Relaxed point defects in Au3Ni2Pb5Y5 (Imm2)

Each is one defect in a periodic cell, named by the atoms that it adds and removes. Nearby atoms may have rearranged, and its site needn't be the most stable one. Unless it was free, the lattice is the bulk crystal's, which may come from another functional.

One Pb vacancy (Au12Ni8Pb19Y20), relaxed in r2SCAN:
59
Lattice="9.3981 0 -6.7313 0 0 -13.4627 7.0486 11.7439 -30.291" pbc="T T T"
Y 14.104 11.741 -45.477
Au 11.76 11.734 -43.742
Y 11.752 9.381 -42.028
Pb 9.402 11.718 -41.947
Ni 14.094 9.413 -40.391
Pb 11.751 9.411 -38.85
Y 9.402 11.732 -38.758
Au 7.053 11.741 -37.019
Pb 9.423 7.173 -35.262
Y 7.054 9.418 -35.279
Y 11.747 9.432 -35.297
Ni 9.386 9.418 -33.638
Ni 14.109 9.423 -33.64
Pb 7.031 9.426 -32.109
Pb 11.75 9.416 -32.142
Y 4.696 7.125 -32.019
Y 9.375 7.16 -32.012
Y 9.394 11.733 -32.011
Au 7.028 7.051 -30.281
Au 11.748 7.064 -30.311
Y 11.746 4.613 -28.683
Pb 9.377 7.136 -28.542
Pb 4.674 7.172 -28.529
Y 7.043 9.419 -28.547
Au 9.398 4.688 -26.934
Ni 9.405 9.396 -26.933
Pb 7.063 9.411 -25.378
Y 9.402 7.124 -25.286
Y 4.724 7.152 -25.283
Y 9.396 2.323 -25.184
Pb 11.748 4.587 -25.188
Pb 7.033 4.585 -25.14
Au 7.069 7.048 -23.55
Au 11.749 7.053 -23.575
Pb 9.414 2.316 -22.014
Y 7.094 4.61 -21.882
Y 11.748 4.6 -21.947
Pb 4.721 7.136 -21.811
Au 9.385 0.013 -20.181
Au 4.698 4.688 -20.204
Au 9.415 4.697 -20.18
Y 4.7 2.327 -18.452
Pb 7.051 0.012 -18.363
Y 9.437 2.338 -18.424
Pb 7.06 4.586 -18.408
Ni 2.349 2.333 -16.83
Ni 7.059 2.327 -16.827
Pb 4.681 2.307 -15.281
Pb 9.378 2.345 -15.271
Y 7.004 4.61 -15.151
Au 4.681 4.689 -13.45
Y 4.666 2.327 -11.7
Pb 7.042 0.002 -11.634
Ni 7.038 2.326 -10.102
Ni 2.352 2.152 -9.956
Y 7.042 0 -8.461
Pb 4.719 2.349 -8.547
Au 4.7 0.006 -6.735
Pb 2.351 0.001 -4.899
